Relaxed structures: Im-3m W(110) on Pbam Bi2Al4O9(001)

9 cells of W(110) on 1 of Bi2Al4O9(001), with [1-12] along [100]; the film is strained by −0.5% and −1.3% in the plane and +0.8% along its normal. The learned potential PET-MAD placed the film on the substrate, for up to three pairs of terminations. DFT then relaxed up to 6 Å on each side of the interface, with the rest of the substrate held and the rest of the film rigid, and the same atoms of each slab alone.

The interface (Al32Bi16O72W54), relaxed in r2SCAN+rVV10:
174
Lattice="7.6954 0 0 0 8.1016 0 0 0 50.4" pbc="T T F"
O 4.895 3.66 7.284
O 6.647 7.711 7.284
Bi 4.872 1.595 7.405
Bi 6.675 5.645 7.409
O 6.567 1.714 8.706
O 3.259 2.251 8.673
O 4.977 5.763 8.706
O 0.592 6.307 8.672
Al 7.449 0.026 8.847
Al 4.092 4.074 8.846
O 1 0.72 9.978
O 2.845 4.769 9.977
Al 2.677 1.298 10.067
Al 1.171 5.353 10.066
Al 6.632 2.748 10.173
O 5.025 3.432 10.242
Al 4.911 6.797 10.174
O 6.516 7.486 10.242
O 0.109 4.003 10.311
O 3.732 8.045 10.316
Al 0.004 0.007 11.503
O 2.818 2.42 11.47
Al 3.842 4.057 11.503
O 1.028 6.472 11.47
O 6.767 1.679 11.583
O 4.777 5.726 11.582
O 1.102 0.554 12.958
Bi 5.132 1.337 12.958
Bi 1.285 2.713 12.958
O 4.949 3.496 12.958
O 2.746 4.605 12.958
Bi 6.411 5.388 12.958
Bi 2.563 6.764 12.958
O 6.594 7.547 12.958
Al 0 0 14.435
O 6.722 1.67 14.379
O 2.874 2.381 14.379
Al 3.848 4.051 14.435
O 4.821 5.721 14.379
O 0.974 6.432 14.379
O 3.848 0 15.796
O 1.058 0.706 15.796
Al 2.703 1.313 15.796
Al 6.551 2.737 15.796
O 4.905 3.345 15.796
O 0 4.051 15.796
O 2.79 4.757 15.796
Al 1.145 5.364 15.796
Al 4.992 6.788 15.796
O 6.638 7.396 15.796
Al 0 0 17.157
O 6.722 1.67 17.213
O 2.874 2.381 17.213
Al 3.848 4.051 17.157
O 4.821 5.721 17.213
O 0.974 6.432 17.213
O 1.102 0.554 18.634
Bi 5.132 1.337 18.634
Bi 1.285 2.713 18.634
O 4.949 3.496 18.634
O 2.746 4.605 18.634
Bi 6.411 5.388 18.634
Bi 2.563 6.764 18.634
O 6.594 7.547 18.634
Al 0 0 20.112
O 6.722 1.67 20.055
O 2.874 2.381 20.055
Al 3.848 4.051 20.112
O 4.821 5.721 20.055
O 0.974 6.432 20.055
O 3.848 0 21.473
O 1.058 0.706 21.473
Al 2.703 1.313 21.473
Al 6.551 2.737 21.473
O 4.905 3.345 21.473
O 0 4.051 21.473
O 2.79 4.757 21.473
Al 1.145 5.364 21.473
Al 4.992 6.788 21.473
O 6.638 7.396 21.473
Al 0 0 22.834
Al 3.848 4.051 22.834
O 6.722 1.67 22.89
O 2.874 2.381 22.89
O 4.821 5.721 22.89
O 0.974 6.432 22.89
O 1.112 0.562 24.292
Bi 5.115 1.321 24.288
Bi 1.294 2.722 24.322
O 4.947 3.488 24.319
O 2.742 4.618 24.322
Bi 6.407 5.372 24.305
Bi 2.564 6.776 24.312
O 6.591 7.534 24.306
Al 0.02 0.003 25.741
O 6.707 1.636 25.701
O 2.888 2.425 25.741
O 4.832 5.698 25.748
O 0.983 6.441 25.735
Al 3.829 4.071 25.794
O 3.925 0.037 26.903
O 7.677 4.021 26.984
O 1.159 0.712 27.093
Al 6.523 2.696 27.103
Al 5.011 6.786 27.148
O 6.648 7.421 27.143
Al 2.819 1.359 27.17
O 4.921 3.375 27.167
O 2.722 4.723 27.229
Al 1.073 5.387 27.176
Al 0.072 0.018 28.376
O 6.825 1.688 28.532
Al 3.934 4.053 28.498
O 2.969 2.427 28.645
O 4.639 5.783 28.594
O 0.863 6.426 28.617
Bi 0.852 2.881 29.392
Bi 2.95 7.025 29.552
O 0.938 0.613 29.869
O 4.299 3.956 30.529
W 0.869 0.731 31.802
W 3.416 2.56 31.921
W 5.933 4.334 31.904
W 6.006 1.594 32.048
W 3.355 5.274 31.954
W 0.824 6.101 32.013
W 5.982 7.03 32.047
W 0.82 3.451 32.107
W 3.476 8.006 32.134
W 4.69 0.77 34.22
W 2.126 1.666 34.23
W 7.254 2.54 34.197
W 4.689 3.466 34.16
W 2.138 4.355 34.208
W 7.258 5.258 34.215
W 4.696 6.136 34.197
W 2.101 7.072 34.199
W 7.25 7.955 34.201
W 0.838 0.765 36.457
W 5.97 1.665 36.463
W 3.406 2.56 36.455
W 0.839 3.466 36.466
W 5.973 4.358 36.453
W 3.407 5.26 36.451
W 0.838 6.161 36.455
W 5.966 7.064 36.456
W 3.404 7.954 36.461
W 4.689 0.763 38.702
W 2.123 1.663 38.702
W 7.254 2.563 38.702
W 4.689 3.463 38.702
W 2.123 4.363 38.702
W 7.254 5.264 38.702
W 4.689 6.164 38.702
W 2.123 7.064 38.702
W 7.254 7.964 38.702
W 0.845 0.764 40.944
W 5.975 1.664 40.944
W 3.41 2.564 40.944
W 0.845 3.465 40.944
W 5.975 4.365 40.944
W 3.41 5.265 40.944
W 0.845 6.165 40.944
W 5.975 7.065 40.944
W 3.41 7.965 40.944
W 4.695 0.764 43.113
W 2.13 1.664 43.113
W 7.26 2.564 43.113
W 4.695 3.465 43.113
W 2.13 4.365 43.113
W 7.26 5.265 43.113
W 4.695 6.165 43.113
W 2.13 7.065 43.113
W 7.26 7.965 43.113

The strained slab of Im-3m W(110) alone (W54), relaxed in r2SCAN+rVV10:
54
Lattice="7.6954 0 0 0 8.1016 0 0 0 25.6" pbc="T T F"
W 0.827 0.765 7.248
W 5.958 1.665 7.248
W 3.393 2.565 7.248
W 0.827 3.465 7.248
W 5.958 4.366 7.248
W 3.392 5.266 7.248
W 0.827 6.166 7.248
W 5.958 7.066 7.248
W 3.392 7.966 7.248
W 4.674 0.764 9.42
W 2.109 1.664 9.42
W 7.239 2.565 9.42
W 4.674 3.465 9.42
W 2.109 4.365 9.42
W 7.239 5.265 9.42
W 4.674 6.165 9.42
W 2.109 7.065 9.42
W 7.239 7.966 9.42
W 0.826 0.765 11.688
W 5.957 1.665 11.688
W 3.391 2.565 11.688
W 0.826 3.465 11.688
W 5.957 4.365 11.688
W 3.391 5.266 11.688
W 0.826 6.166 11.688
W 5.957 7.066 11.688
W 3.391 7.966 11.688
W 4.673 0.765 13.928
W 2.108 1.665 13.928
W 7.238 2.565 13.928
W 4.673 3.465 13.928
W 2.108 4.365 13.928
W 7.238 5.266 13.928
W 4.673 6.166 13.928
W 2.108 7.066 13.928
W 7.238 7.966 13.928
W 0.829 0.766 16.169
W 5.96 1.666 16.169
W 3.394 2.566 16.169
W 0.829 3.466 16.169
W 5.96 4.367 16.169
W 3.394 5.267 16.169
W 0.829 6.167 16.169
W 5.96 7.067 16.169
W 3.394 7.967 16.169
W 4.68 0.766 18.339
W 2.114 1.666 18.339
W 7.245 2.566 18.339
W 4.68 3.466 18.339
W 2.114 4.367 18.339
W 7.245 5.267 18.339
W 4.68 6.167 18.339
W 2.114 7.067 18.339
W 7.245 7.967 18.339
